Relaxed structures from a DFT study of Na in place of Pb at the head-to-tail 90° domain wall on (101) in tetragonal PbTiO3

They can include metastable forms and reference structures, such as a clean host or a free molecule. Learned potentials proposed many of the starting structures, and made any amorphous part.

The defect with the wall at one place (NaO156Pb51Ti52, charge -1), relaxed in r2SCAN+rVV10:
260
Lattice="5.7218 7.7498 0 -5.7218 7.7498 0 3.587 -0.0001 37.0891" pbc="T T T"
O -1.331 1.937 0.447
O -4.202 5.812 0.391
O -1.331 5.812 0.448
O 1.519 5.813 0.39
O -4.202 9.688 0.391
O -1.331 9.688 0.448
O 1.519 9.687 0.39
O -1.331 13.563 0.447
O 0.122 3.875 1.814
O 0.122 7.75 1.814
O 5.844 7.75 1.814
O 0.122 11.625 1.814
Ti -0.075 1.938 2.062
Ti -0.075 5.813 2.062
Ti -0.075 9.687 2.062
Ti -0.075 13.562 2.062
Pb 2.682 3.875 2.189
Pb -3.04 7.75 2.189
Pb 2.682 7.75 2.189
Pb 2.682 11.625 2.189
O 1.471 1.938 3.243
O 1.471 5.813 3.243
O 1.471 9.687 3.243
O 1.471 13.562 3.243
O -1.39 5.813 3.26
O 4.332 5.812 3.26
O -1.39 9.688 3.26
O 4.332 9.688 3.26
O 2.788 3.875 4.66
O -2.933 7.75 4.66
O 2.788 7.75 4.66
O 2.788 11.625 4.66
Ti -3.184 5.813 4.925
Ti 2.537 5.813 4.925
Ti -3.184 9.687 4.925
Ti 2.538 9.687 4.925
Pb -0.443 3.875 5.036
Pb -0.443 7.75 5.036
Pb 5.279 7.75 5.036
Pb -0.443 11.625 5.036
O 1.23 1.938 6.105
O -1.623 5.813 6.098
O 1.23 5.813 6.105
O 4.099 5.813 6.098
O -1.623 9.687 6.098
O 1.23 9.688 6.105
O 4.099 9.688 6.098
O 1.23 13.562 6.105
O -0.319 3.875 7.522
O -0.319 7.75 7.522
O 5.403 7.75 7.522
O -0.319 11.625 7.522
Ti -0.575 1.938 7.786
Ti -0.575 5.813 7.786
Ti -0.575 9.687 7.786
Ti -0.575 13.562 7.786
Pb 2.165 3.875 7.907
Pb -3.557 7.75 7.907
Pb 2.165 7.75 7.907
Pb 2.165 11.625 7.907
O 0.992 1.938 8.955
O -1.885 5.812 8.964
O 0.992 5.812 8.955
O 3.837 5.813 8.964
O -1.885 9.687 8.964
O 0.992 9.687 8.955
O 3.837 9.687 8.964
O 0.992 13.562 8.955
O 2.287 3.875 10.382
O 2.287 7.75 10.382
O -3.435 7.75 10.382
O 2.287 11.625 10.382
Ti 2.045 1.938 10.652
Ti 2.045 5.813 10.652
Ti 2.045 9.688 10.652
Ti 2.045 13.562 10.652
Pb -0.941 3.876 10.767
Pb 4.781 7.75 10.767
Pb -0.94 7.75 10.768
Pb -0.941 11.625 10.767
O 0.724 1.938 11.827
O -2.119 5.813 11.815
O 0.724 5.812 11.827
O 3.603 5.812 11.815
O -2.119 9.687 11.815
O 0.725 9.687 11.827
O 3.603 9.688 11.815
O 0.724 13.562 11.827
O -0.803 3.876 13.226
O -0.803 7.75 13.226
O 4.919 7.75 13.226
O -0.803 11.625 13.226
Ti -0.975 5.813 13.515
Ti 4.747 5.812 13.514
Ti -0.975 9.687 13.515
Ti 4.747 9.688 13.514
Pb 1.773 3.875 13.61
Pb -3.949 7.75 13.609
Pb 1.774 7.75 13.611
Pb 1.773 11.625 13.61
O 0.534 1.938 14.641
O 0.534 5.813 14.642
O 0.534 9.688 14.642
O 0.534 13.563 14.641
O -2.338 5.813 14.702
O 3.383 5.813 14.7
O -2.338 9.687 14.702
O 3.383 9.688 14.7
O 1.94 3.875 16.069
O -3.784 7.75 16.069
O 1.941 7.75 16.07
O 1.94 11.626 16.069
Ti 2.126 1.938 16.344
Ti 2.127 5.812 16.345
Ti 2.127 9.689 16.345
Ti 2.126 13.564 16.344
Pb -0.639 3.878 16.486
Pb -0.636 7.751 16.489
Pb 5.082 7.751 16.482
Pb -0.639 11.623 16.486
O 0.59 1.939 17.508
O -2.271 5.816 17.527
O 0.593 5.813 17.512
O 3.455 5.81 17.522
O -2.271 9.685 17.527
O 0.593 9.688 17.512
O 3.455 9.691 17.522
O 0.589 13.562 17.508
O -0.714 3.879 18.931
O -0.704 7.751 18.934
O 5.004 7.751 18.928
O -0.714 11.622 18.931
Ti -0.463 5.813 19.225
Ti 5.248 5.813 19.215
Ti -0.463 9.688 19.225
Ti 5.248 9.689 19.214
Pb 2.502 7.751 19.346
Pb 2.507 3.864 19.359
Pb -3.213 7.751 19.353
Pb 2.507 11.639 19.358
O 0.845 1.934 20.374
O -2.007 5.821 20.399
O 0.861 5.805 20.379
O 3.699 5.81 20.379
O -2.007 9.681 20.399
O 0.861 9.697 20.379
O 3.699 9.691 20.379
O 0.845 13.568 20.374
O 2.417 3.864 21.82
O -3.314 7.751 21.809
O 2.405 7.751 21.804
O 2.417 11.638 21.819
Ti 2.676 1.922 22.117
Ti 2.65 5.812 22.086
Ti 2.65 9.69 22.086
Ti 2.676 13.58 22.117
Pb -0.078 3.871 22.232
Pb -0.102 7.751 22.248
Pb 5.625 7.751 22.212
Pb -0.078 11.632 22.232
O 1.096 1.93 23.24
O 1.092 5.805 23.236
O 1.092 9.698 23.236
O 1.096 13.572 23.241
O -1.756 5.847 23.302
O 3.964 5.824 23.253
O -1.757 9.655 23.303
O 3.964 9.679 23.253
O -0.18 3.865 24.67
O -0.14 7.751 24.685
O 5.527 7.751 24.67
O -0.18 11.638 24.67
Ti 0.036 5.841 24.963
Ti 5.816 5.825 24.952
Ti 0.036 9.662 24.963
Ti 5.816 9.677 24.952
Pb 3.054 3.863 25.072
Na -2.607 7.752 25.128
Pb 3.035 7.751 25.065
Pb 3.054 11.64 25.071
O 1.411 1.908 26.108
O -1.465 5.777 26.15
O 1.378 5.82 26.116
O 4.24 5.818 26.125
O 1.379 9.683 26.116
O 4.24 9.684 26.125
O 1.411 13.594 26.109
O -1.464 9.726 26.151
O 2.892 3.884 27.538
O 2.904 7.751 27.54
O 2.892 11.619 27.538
O -2.803 7.751 27.599
Ti 3.179 1.907 27.761
Ti 3.169 5.808 27.787
Ti 3.169 9.694 27.787
Ti 3.179 13.595 27.761
Pb 0.432 3.883 27.897
Pb 0.426 7.751 27.899
Pb 6.178 7.751 27.882
Pb 0.432 11.619 27.897
O 1.578 1.95 28.96
O -1.264 5.81 28.987
O 1.586 5.818 28.968
O 4.458 5.808 28.989
O -1.264 9.692 28.987
O 1.586 9.684 28.968
O 4.458 9.694 28.989
O 1.579 13.552 28.96
O 0.272 3.88 30.394
O 0.272 7.751 30.393
O 5.999 7.751 30.389
O 0.273 11.622 30.394
Ti 0.534 5.814 30.638
Ti 6.26 5.813 30.626
Ti 0.533 9.687 30.638
Ti 6.26 9.688 30.626
Pb 3.52 3.868 30.733
Pb -2.203 7.75 30.729
Pb 3.525 7.751 30.741
Pb 3.52 11.633 30.733
O 1.838 1.939 31.822
O -1.041 5.814 31.82
O 1.836 5.814 31.829
O 4.681 5.814 31.817
O -1.041 9.687 31.821
O 1.836 9.687 31.828
O 4.681 9.688 31.817
O 1.838 13.563 31.822
O 3.364 3.875 33.241
O -2.359 7.75 33.243
O 3.364 7.75 33.241
O 3.364 11.626 33.241
Ti 3.612 1.936 33.485
Ti 3.614 5.811 33.481
Ti 3.613 9.689 33.481
Ti 3.612 13.564 33.485
Pb 0.882 3.874 33.588
Pb 0.884 7.75 33.591
Pb 6.603 7.75 33.586
Pb 0.882 11.626 33.588
O 2.04 1.938 34.661
O -0.803 5.813 34.683
O 2.041 5.812 34.662
O 4.919 5.812 34.681
O -0.803 9.687 34.683
O 2.041 9.688 34.662
O 4.919 9.688 34.681
O 2.04 13.562 34.66
O 0.716 3.875 36.071
O 0.716 7.75 36.071
O 6.437 7.75 36.069
O 0.716 11.625 36.07
Ti 0.897 5.812 36.335
Ti 6.618 5.813 36.335
Ti 0.897 9.688 36.335
Ti 6.618 9.687 36.336
Pb 3.88 3.875 36.413
Pb -1.841 7.75 36.414
Pb 3.88 7.75 36.412
Pb 3.88 11.625 36.413

The defect with the wall at one place (NaO156Pb51Ti52, charge -1), relaxed in r2SCAN+rVV10:
260
Lattice="5.7218 7.7498 0 -5.7218 7.7498 0 2.1353 -0.0001 37.0891" pbc="T T T"
O 1.135 1.937 0.375
O -1.714 5.812 0.435
O 1.135 5.812 0.374
O 4.008 5.812 0.433
O -1.715 9.686 0.435
O 1.135 9.687 0.374
O 4.008 9.687 0.433
O 1.135 13.562 0.375
O -0.272 3.875 1.802
O -0.27 7.75 1.802
O 5.449 7.749 1.803
O -0.272 11.624 1.802
Ti -0.458 1.938 2.078
Ti -0.457 5.813 2.077
Ti -0.457 9.687 2.077
Ti -0.458 13.561 2.078
Pb 2.309 3.872 2.219
Pb -3.416 7.75 2.221
Pb 2.309 7.75 2.214
Pb 2.309 11.627 2.218
O 1.076 1.937 3.245
O 1.079 5.811 3.241
O 1.079 9.688 3.241
O 1.076 13.562 3.244
O -1.783 5.815 3.259
O 3.935 5.809 3.255
O -1.783 9.684 3.26
O 3.935 9.69 3.255
O 2.382 3.872 4.664
O -3.349 7.75 4.666
O 2.386 7.75 4.661
O 2.382 11.628 4.663
Ti 2.143 5.812 4.947
Ti 2.143 9.688 4.947
Ti -3.589 5.812 4.957
Ti -3.59 9.687 4.957
Pb -0.838 3.887 5.09
Pb 4.89 7.75 5.079
Pb -0.839 7.751 5.085
Pb -0.838 11.613 5.091
O 0.808 1.946 6.112
O -2.046 5.82 6.13
O 0.823 5.817 6.107
O 3.691 5.81 6.111
O -2.046 9.68 6.131
O 0.823 9.683 6.106
O 3.691 9.69 6.111
O 0.808 13.554 6.111
O -0.74 7.75 7.541
O 4.985 7.75 7.536
O -0.748 3.888 7.551
O -0.749 11.613 7.552
Ti -0.982 1.94 7.818
Ti -1.008 5.829 7.848
Ti 4.739 5.811 7.819
Ti -1.008 9.672 7.849
Pb 1.765 7.751 7.944
Pb 1.746 3.881 7.964
Pb -3.952 7.751 7.981
Pb 1.746 11.621 7.964
O 0.576 1.947 8.968
O -2.297 5.846 9.034
O 0.571 5.821 8.972
O 3.425 5.823 8.985
O -2.297 9.655 9.035
O 0.571 9.68 8.972
O 3.425 9.678 8.984
O 0.576 13.555 8.968
O 1.847 3.888 10.402
O -3.914 7.751 10.417
O 1.861 7.751 10.402
O 1.847 11.615 10.402
Ti 1.63 1.912 10.695
Ti 1.572 5.825 10.684
Ti 1.572 9.678 10.684
Ti 1.63 13.591 10.695
Pb -1.387 3.891 10.803
Pb 4.352 7.752 10.797
Pb -1.388 11.613 10.804
Na -1.449 7.752 10.86
O 0.288 1.932 11.848
O 0.254 5.844 11.84
O 0.254 9.659 11.84
O 0.288 13.571 11.848
O -2.591 5.777 11.882
O 3.148 5.819 11.857
O -2.591 9.726 11.883
O 3.148 9.685 11.857
O -1.225 3.87 13.269
O -1.252 7.752 13.331
O 4.483 7.752 13.272
O -1.226 11.634 13.27
Ti -1.513 5.846 13.492
Ti 4.218 5.809 13.52
Ti -1.513 9.658 13.493
Ti 4.219 9.695 13.519
Pb 1.234 3.87 13.629
Pb -4.482 7.752 13.631
Pb 1.21 7.753 13.613
Pb 1.234 11.635 13.629
O 0.08 1.936 14.699
O -2.791 5.812 14.718
O 0.088 5.804 14.691
O 2.93 5.81 14.722
O -2.791 9.693 14.719
O 0.088 9.701 14.692
O 2.93 9.696 14.721
O 0.079 13.569 14.7
O 1.394 3.873 16.125
O -4.327 7.752 16.125
O 1.39 7.752 16.12
O 1.394 11.631 16.126
Ti 1.133 1.939 16.37
Ti 1.129 5.815 16.357
Ti 1.129 9.69 16.357
Ti 1.133 13.565 16.37
Pb -1.854 3.886 16.465
Pb -1.852 7.752 16.46
Pb 3.864 7.752 16.473
Pb -1.854 11.619 16.465
O 2.708 5.815 17.549
O 2.708 9.689 17.549
O -0.169 1.939 17.561
O -3.014 5.816 17.552
O -0.17 5.814 17.553
O -3.014 9.689 17.553
O -0.17 9.69 17.554
O -0.169 13.566 17.561
O -1.696 3.878 18.973
O -1.695 7.752 18.975
O 4.025 7.752 18.973
O -1.696 11.626 18.973
Ti -1.945 5.816 19.217
Ti 3.775 5.813 19.213
Ti -1.945 9.688 19.217
Ti 3.776 9.691 19.213
Pb 0.785 3.878 19.32
Pb 0.786 7.751 19.318
Pb 6.505 7.751 19.323
Pb 0.785 11.625 19.32
O 2.471 1.939 20.415
O -0.372 5.814 20.392
O 2.47 5.814 20.413
O 5.348 5.814 20.394
O -0.372 9.69 20.393
O 2.47 9.69 20.413
O 5.348 9.69 20.394
O 2.471 13.564 20.415
O 0.952 3.877 21.803
O 0.952 7.751 21.801
O 6.673 7.751 21.803
O 0.952 11.626 21.803
Ti 0.769 1.939 22.068
Pb 3.507 3.875 22.146
Ti 0.77 5.814 22.068
Pb -2.215 7.75 22.147
Pb 3.508 7.75 22.145
Ti 0.77 9.688 22.068
Pb 3.507 11.626 22.146
Ti 0.769 13.563 22.068
O 2.282 1.939 23.213
O 2.283 5.814 23.212
O 2.283 9.688 23.212
O 2.282 13.563 23.213
O -0.588 5.814 23.269
O 5.133 5.813 23.27
O -0.588 9.688 23.269
O 5.133 9.689 23.269
O 3.682 3.875 24.637
O -2.04 7.75 24.637
O 3.682 7.75 24.636
O 3.682 11.625 24.637
Ti -1.841 5.812 24.884
Ti 3.881 5.813 24.884
Ti -1.841 9.688 24.884
Ti 3.881 9.687 24.884
Pb 1.125 3.874 25.012
Pb 1.125 7.749 25.012
Pb 6.846 7.75 25.012
Pb 1.125 11.625 25.012
O 2.336 1.938 26.066
O -0.526 5.812 26.083
O 2.335 5.813 26.066
O 5.196 5.813 26.083
O -0.526 9.688 26.083
O 2.335 9.688 26.066
O 5.196 9.688 26.083
O 2.335 13.562 26.066
O 1.022 3.875 27.484
O 1.022 7.75 27.484
O 6.744 7.75 27.484
O 1.022 11.625 27.485
Ti 1.275 1.937 27.749
Ti 1.274 5.812 27.749
Ti 1.274 9.687 27.749
Ti 1.274 13.562 27.749
Pb 4.255 3.875 27.86
Pb -1.467 7.749 27.86
Pb 4.255 7.75 27.86
Pb 4.255 11.624 27.86
O 2.583 1.937 28.929
O -0.287 5.812 28.923
O 2.583 5.812 28.928
O 5.435 5.812 28.923
O -0.287 9.687 28.923
O 2.583 9.687 28.928
O 5.435 9.687 28.923
O 2.583 13.562 28.929
O 4.133 3.875 30.347
O -1.589 7.749 30.347
O 4.133 7.749 30.347
O 4.133 11.624 30.347
Ti -1.332 5.812 30.611
Ti 4.389 5.812 30.611
Ti -1.332 9.687 30.611
Ti 4.389 9.687 30.61
Pb 1.65 3.874 30.732
Pb 1.65 7.749 30.731
Pb 7.372 7.749 30.732
Pb 1.65 11.624 30.731
O 2.822 1.937 31.78
O -0.022 5.812 31.788
O 2.822 5.812 31.78
O 5.699 5.812 31.788
O -0.022 9.687 31.788
O 2.822 9.687 31.78
O 5.699 9.687 31.788
O 2.822 13.562 31.78
O 1.525 3.874 33.206
O 1.525 7.749 33.206
O 7.247 7.749 33.206
O 1.525 11.624 33.206
Ti 1.766 1.937 33.476
Ti 1.765 5.812 33.476
Ti 1.765 9.687 33.476
Ti 1.766 13.562 33.476
Pb 4.751 3.874 33.591
Pb -0.971 7.749 33.591
Pb 4.751 7.749 33.59
Pb 4.751 11.624 33.59
O 0.207 5.812 34.639
O 5.929 5.812 34.638
O 0.207 9.687 34.639
O 5.929 9.687 34.638
O 3.086 1.937 34.652
O 3.086 5.812 34.651
O 3.086 9.687 34.651
O 3.086 13.561 34.652
O 4.609 3.874 36.049
O -1.112 7.749 36.049
O 4.61 7.749 36.048
O 4.61 11.625 36.049
Ti -0.943 5.812 36.336
Ti 4.779 5.812 36.336
Ti -0.943 9.686 36.337
Ti 4.779 9.687 36.336
Pb 2.03 3.874 36.432
Pb 2.03 7.749 36.432
Pb 7.751 7.749 36.434
Pb 2.03 11.624 36.432

The defect with the wall at one place (NaO156Pb51Ti52, charge -1), relaxed in r2SCAN+rVV10:
260
Lattice="5.7218 7.7498 0 -5.7218 7.7498 0 3.3436 -0.0001 37.0891" pbc="T T T"
O -1.306 1.938 0.437
O -4.179 5.812 0.38
O -1.306 5.812 0.436
O 1.543 5.812 0.381
O -4.179 9.687 0.38
O -1.306 9.687 0.436
O 1.542 9.688 0.381
O -1.306 13.562 0.436
O 0.143 3.875 1.804
O 0.143 7.75 1.804
O 5.865 7.75 1.804
O 0.143 11.625 1.804
Ti -0.05 1.938 2.065
Ti -0.05 5.813 2.065
Ti -0.05 9.688 2.065
Ti -0.05 13.563 2.066
Pb 2.709 3.875 2.199
Pb -3.013 7.75 2.199
Pb 2.709 7.75 2.199
Pb 2.709 11.625 2.199
O 1.492 1.938 3.239
O 1.491 5.813 3.24
O 1.491 9.687 3.24
O 1.492 13.562 3.239
O -1.37 5.812 3.254
O 4.352 5.813 3.255
O -1.37 9.688 3.254
O 4.352 9.688 3.255
O 2.805 3.875 4.657
O -2.917 7.75 4.657
O 2.805 7.75 4.657
O 2.805 11.625 4.657
Ti -3.163 5.813 4.934
Ti 2.559 5.813 4.934
Ti -3.163 9.688 4.934
Ti 2.559 9.688 4.934
Pb -0.419 3.875 5.054
Pb -0.419 7.75 5.054
Pb 5.303 7.75 5.054
Pb -0.419 11.625 5.054
O 1.246 1.938 6.104
O -1.606 5.812 6.102
O 1.246 5.813 6.105
O 4.115 5.813 6.103
O -1.606 9.688 6.102
O 1.246 9.687 6.105
O 4.115 9.688 6.103
O 1.246 13.562 6.104
O -0.305 3.875 7.526
O -0.305 7.75 7.526
O 5.417 7.75 7.527
O -0.305 11.625 7.526
Ti -0.556 1.938 7.803
Ti -0.556 5.812 7.801
Ti -0.556 9.688 7.802
Ti -0.556 13.563 7.803
Pb 2.188 3.875 7.931
Pb -3.534 7.75 7.931
Pb 2.187 7.75 7.931
Pb 2.188 11.625 7.931
O 1.008 1.939 8.962
O -1.868 5.812 8.972
O 1.008 5.813 8.963
O 3.855 5.814 8.976
O -1.868 9.688 8.973
O 1.008 9.687 8.963
O 3.855 9.687 8.976
O 1.008 13.562 8.962
O 2.3 3.877 10.392
O -3.423 7.75 10.391
O 2.299 7.75 10.392
O 2.3 11.624 10.392
Ti 2.056 1.939 10.673
Ti 2.055 5.813 10.674
Ti 2.055 9.688 10.674
Ti 2.056 13.562 10.673
Pb -0.926 3.874 10.804
Pb -0.927 7.751 10.801
Pb 4.796 7.751 10.807
Pb -0.925 11.627 10.805
O 0.732 1.939 11.833
O -2.111 5.813 11.834
O 0.731 5.813 11.834
O 3.608 5.815 11.844
O -2.111 9.689 11.834
O 0.731 9.688 11.834
O 3.608 9.686 11.843
O 0.732 13.563 11.834
O -0.813 3.875 13.256
O -0.814 7.751 13.253
O 4.916 7.751 13.263
O -0.813 11.626 13.257
Ti -1.022 5.813 13.549
Ti -1.022 9.689 13.549
Ti 4.7 5.813 13.556
Pb -4 7.751 13.65
Ti 4.7 9.689 13.556
Pb 1.723 3.886 13.659
Pb 1.714 7.751 13.655
Pb 1.723 11.617 13.659
O 0.527 1.947 14.675
O -2.36 5.813 14.723
O 0.518 5.818 14.679
O 3.37 5.815 14.742
O -2.36 9.689 14.723
O 0.518 9.683 14.679
O 3.37 9.687 14.742
O 0.527 13.554 14.675
O 1.877 3.886 16.1
O -3.851 7.751 16.085
O 1.889 7.751 16.094
O 1.877 11.616 16.1
Ti 1.869 1.942 16.373
Ti 1.899 5.826 16.399
Ti 1.899 9.677 16.399
Ti 1.869 13.561 16.373
Pb -0.972 3.89 16.521
Pb -1.012 7.752 16.504
Pb 4.711 7.752 16.536
Pb -0.971 11.614 16.521
O 0.423 1.948 17.536
O -2.428 5.824 17.52
O 0.428 5.821 17.546
O -2.429 9.678 17.521
O 0.428 9.681 17.546
O 0.423 13.554 17.536
O 3.293 5.831 17.562
O 3.294 9.672 17.561
O -0.931 3.887 18.936
O -0.944 7.751 18.939
O 4.819 7.751 18.948
O -0.931 11.615 18.935
Ti -0.679 5.826 19.223
Ti 4.976 5.839 19.234
Ti -0.679 9.677 19.223
Ti 4.975 9.663 19.234
Pb 2.266 3.885 19.34
Pb -3.474 7.752 19.335
Pb 2.266 11.618 19.341
Na 2.313 7.748 19.398
O 0.603 1.931 20.389
O -2.247 5.818 20.395
O 0.632 5.839 20.392
O 3.489 5.779 20.418
O -2.247 9.685 20.395
O 0.632 9.664 20.392
O 3.488 9.725 20.417
O 0.604 13.572 20.389
O 2.126 3.868 21.806
O -3.583 7.751 21.807
O 2.127 11.634 21.805
O 2.153 7.751 21.867
Ti 2.41 5.845 22.036
Ti 2.41 9.656 22.035
Ti 2.404 1.944 22.059
Ti 2.404 13.558 22.059
Pb -0.336 3.869 22.17
Pb -0.313 7.751 22.154
Pb 5.381 7.751 22.172
Pb -0.335 11.633 22.17
O 0.826 1.934 23.239
O 0.819 5.801 23.233
O 0.819 9.701 23.233
O 0.826 13.568 23.24
O -2.027 5.809 23.259
O 3.693 5.81 23.256
O -2.027 9.693 23.259
O 3.693 9.692 23.256
O -0.482 3.872 24.667
O -0.476 7.751 24.662
O 5.239 7.751 24.666
O -0.481 11.63 24.668
Ti -0.212 5.813 24.901
Ti 5.507 5.814 24.912
Ti -0.212 9.688 24.901
Ti 5.507 9.688 24.912
Pb 2.768 3.884 25.012
Pb -2.95 7.751 25.019
Pb 2.766 7.75 25.008
Pb 2.768 11.617 25.012
O 1.085 1.937 26.103
O -1.788 5.814 26.089
O 1.086 5.813 26.096
O 3.934 5.815 26.093
O -1.788 9.687 26.09
O 1.087 9.689 26.097
O 3.934 9.687 26.093
O 1.085 13.565 26.103
O 2.629 3.877 27.517
O -3.093 7.751 27.517
O 2.627 7.75 27.52
O 2.628 11.625 27.517
Ti 2.896 1.94 27.759
Ti 2.895 5.814 27.763
Ti 2.894 9.686 27.763
Ti 2.896 13.561 27.759
Pb 0.155 3.876 27.874
Pb 0.154 7.75 27.873
Pb 5.879 7.75 27.877
Pb 0.156 11.624 27.874
O 1.32 1.938 28.942
O 1.318 5.812 28.941
O 1.318 9.689 28.941
O 1.32 13.562 28.942
O -1.528 5.812 28.953
O 4.194 5.813 28.956
O -1.527 9.689 28.953
O 4.194 9.688 28.955
O 0.019 3.875 30.369
O 0.019 7.75 30.368
O 5.742 7.75 30.37
O 0.019 11.625 30.37
Ti 0.282 5.813 30.619
Ti 6.005 5.812 30.619
Ti 0.282 9.687 30.619
Ti 6.005 9.688 30.619
Pb 3.266 3.875 30.732
Pb -2.456 7.75 30.73
Pb 3.266 7.75 30.732
Pb 3.266 11.625 30.731
O 1.588 1.938 31.805
O -1.291 5.813 31.796
O 1.587 5.813 31.805
O 4.432 5.813 31.797
O -1.29 9.687 31.796
O 1.588 9.687 31.805
O 4.432 9.688 31.797
O 1.588 13.562 31.805
O 3.132 3.875 33.222
O -2.59 7.75 33.222
O 3.132 7.75 33.223
O 3.131 11.625 33.222
Ti 3.378 1.937 33.478
Ti 3.378 5.812 33.478
Ti 3.378 9.688 33.478
Ti 3.378 13.562 33.478
Pb 0.645 3.875 33.587
Pb 0.645 7.75 33.587
Pb 6.366 7.75 33.587
Pb 0.644 11.625 33.587
O 1.814 1.938 34.647
O 1.814 5.812 34.647
O 1.814 9.687 34.647
O 1.814 13.562 34.647
O -1.029 5.812 34.664
O 4.693 5.812 34.664
O -1.029 9.687 34.664
O 4.693 9.688 34.664
O 0.498 3.875 36.057
O 0.498 7.75 36.057
O 6.219 7.75 36.057
O 0.497 11.625 36.057
Ti 0.674 5.812 36.334
Ti 6.395 5.813 36.334
Ti 0.674 9.688 36.333
Ti 6.395 9.687 36.334
Pb 3.651 3.875 36.42
Pb -2.071 7.75 36.419
Pb 3.651 7.75 36.42
Pb 3.651 11.625 36.42
